Relaxed structures: KBiTe2

Films of KBiTe2 with (10-10) faces were cut to different thicknesses. Each has the bulk's composition, and bare surfaces. Indices refer to the conventional cell of the ordered crystal (R-3m). The in-plane lattice was held at the bulk's, and all atoms relaxed.

The (10-10) surface of KBiTe2 (R-3m), 3.9 Å film, relaxed in r2SCAN:
12
Lattice="4.5643 0 0 0 24.7659 0 0 0 15.6021" pbc="T T F"
Te 0 21.937 4.909
Bi 2.282 19.998 5.162
K 2.282 23.337 7.371
Te 2.282 2.028 7.813
Bi 0 4.128 7.801
Te 2.282 6.227 7.789
Te 2.282 13.719 7.763
K 0 16.511 7.801
Te 2.282 19.302 7.839
K 2.282 9.684 8.231
Bi 2.282 13.024 10.44
Te 0 11.084 10.693

The (10-10) surface of KBiTe2 (R-3m), 3.9 Å film, relaxed in PBEsol:
12
Lattice="4.5067 0 0 0 24.5679 0 0 0 15.6021" pbc="T T F"
Te 0 21.768 4.92
Bi 2.253 19.832 5.185
K 2.253 23.133 7.347
Te 2.253 13.611 7.743
Te 2.253 2.006 7.812
Bi 0 4.095 7.801
Te 2.253 6.183 7.79
K 0 16.379 7.801
Te 2.253 19.146 7.859
K 2.253 9.625 8.256
Bi 2.253 12.925 10.417
Te 0 10.989 10.682

The (10-10) surface of KBiTe2 (R-3m), 5.2 Å film, relaxed in r2SCAN:
16
Lattice="4.5643 0 0 0 24.7659 0 0 0 16.9031" pbc="T T F"
Te 2.282 14.045 6.437
K 2.282 7.464 6.608
Te 2.282 3.967 6.656
Te 0 10.076 6.811
Bi 2.282 21.941 6.889
Bi 2.282 11.807 8.183
K 2.282 0.955 8.304
Te 2.282 18.795 8.287
K 0 15.555 8.599
Te 0 22.482 8.616
Bi 0 4.704 8.72
Bi 0 19.335 10.014
Te 2.282 6.434 10.092
Te 0 12.543 10.247
K 0 9.047 10.295
Te 0 2.466 10.466

The (10-10) surface of KBiTe2 (R-3m), 5.2 Å film, relaxed in PBEsol:
16
Lattice="4.5067 0 0 0 24.5679 0 0 0 16.9031" pbc="T T F"
Te 2.253 13.969 6.495
Te 2.253 3.97 6.638
K 2.253 7.425 6.649
Te 0 10.022 6.821
Bi 2.253 21.783 6.934
K 2.253 0.97 8.231
Bi 2.253 11.714 8.209
Te 2.253 18.657 8.226
Bi 0 4.665 8.694
K 0 15.408 8.673
Te 0 22.289 8.677
Bi 0 19.163 9.969
Te 2.253 6.357 10.082
K 0 8.954 10.254
Te 0 12.409 10.265
Te 0 2.41 10.408

The (10-10) surface of KBiTe2 (R-3m), 6.5 Å film, relaxed in r2SCAN:
20
Lattice="4.5643 0 0 0 24.7659 0 0 0 18.2041" pbc="T T F"
K 2.282 10.038 5.954
Te 2.282 13.308 6.018
Bi 2.282 20.813 5.96
K 0 15.758 6.616
Te 0 22.242 7.239
Te 2.282 3.081 7.399
Te 2.282 18.574 7.657
Te 0 10.207 8.43
Bi 0 4.546 8.702
K 2.282 0 9.102
Bi 2.282 12.383 9.102
Bi 0 20.22 9.502
Te 0 14.559 9.774
Te 2.282 6.192 10.547
Te 2.282 21.685 10.805
Te 0 2.524 10.965
K 0 9.008 11.588
Bi 2.282 3.953 12.244
Te 2.282 11.458 12.186
K 2.282 14.728 12.25

The (10-10) surface of KBiTe2 (R-3m), 6.5 Å film, relaxed in PBEsol:
20
Lattice="4.5067 0 0 0 24.5679 0 0 0 18.2041" pbc="T T F"
Te 2.253 13.062 6.025
Bi 2.253 20.416 6.035
K 2.253 9.829 6.058
K 0 15.515 6.526
Te 0 21.79 7.38
Te 2.253 3.136 7.526
Te 2.253 18.191 7.781
Te 0 10.088 8.503
Bi 0 4.796 8.63
K 2.253 0 9.102
Bi 2.253 12.284 9.102
Bi 0 19.772 9.574
Te 0 14.48 9.701
Te 2.253 6.377 10.423
Te 2.253 21.432 10.678
Te 0 2.778 10.824
K 0 9.053 11.678
K 2.253 14.739 12.146
Bi 2.253 4.152 12.169
Te 2.253 11.506 12.179

The (10-10) surface of KBiTe2 (R-3m), 7.8 Å film, relaxed in r2SCAN:
24
Lattice="4.5643 0 0 0 24.7659 0 0 0 19.5052" pbc="T T F"
Bi 2.282 19.01 5.334
Te 0 20.878 5.326
Te 2.282 4.201 6.015
K 2.282 0.942 7.116
Te 2.282 12.756 7.79
K 0 15.329 7.86
Bi 0 4.606 7.956
Te 2.282 18.158 8.066
K 2.282 9.343 8.369
Te 2.282 22.607 8.654
Bi 0 20.555 8.865
Te 0 2.107 9.463
Te 2.282 6.149 10.042
Bi 2.282 12.466 10.641
Te 0 10.414 10.851
K 0 23.678 11.137
Te 0 14.863 11.439
Bi 2.282 3.65 11.549
K 2.282 17.692 11.645
Te 0 20.265 11.715
K 0 7.313 12.389
Te 0 4.054 13.49
Te 2.282 12.143 14.179
Bi 0 14.011 14.171

The (10-10) surface of KBiTe2 (R-3m), 7.8 Å film, relaxed in PBEsol:
24
Lattice="4.5067 0 0 0 24.5679 0 0 0 19.5052" pbc="T T F"
Bi 2.253 18.939 5.37
Te 0 20.799 5.496
Te 2.253 4.135 6.047
K 2.253 0.949 7.192
Te 2.253 12.683 7.807
K 0 15.244 7.839
Bi 0 4.56 7.989
Te 2.253 18.036 8.099
K 2.253 9.329 8.455
Te 2.253 22.391 8.58
Bi 0 20.333 8.818
Te 0 2.078 9.543
Te 2.253 6.111 9.962
Bi 2.253 12.424 10.687
Te 0 10.366 10.925
K 0 23.429 11.05
Te 0 14.721 11.406
Bi 2.253 3.629 11.516
K 2.253 17.513 11.666
Te 0 20.074 11.698
K 0 7.24 12.313
Te 0 4.054 13.458
Te 2.253 11.959 14.009
Bi 0 13.818 14.135
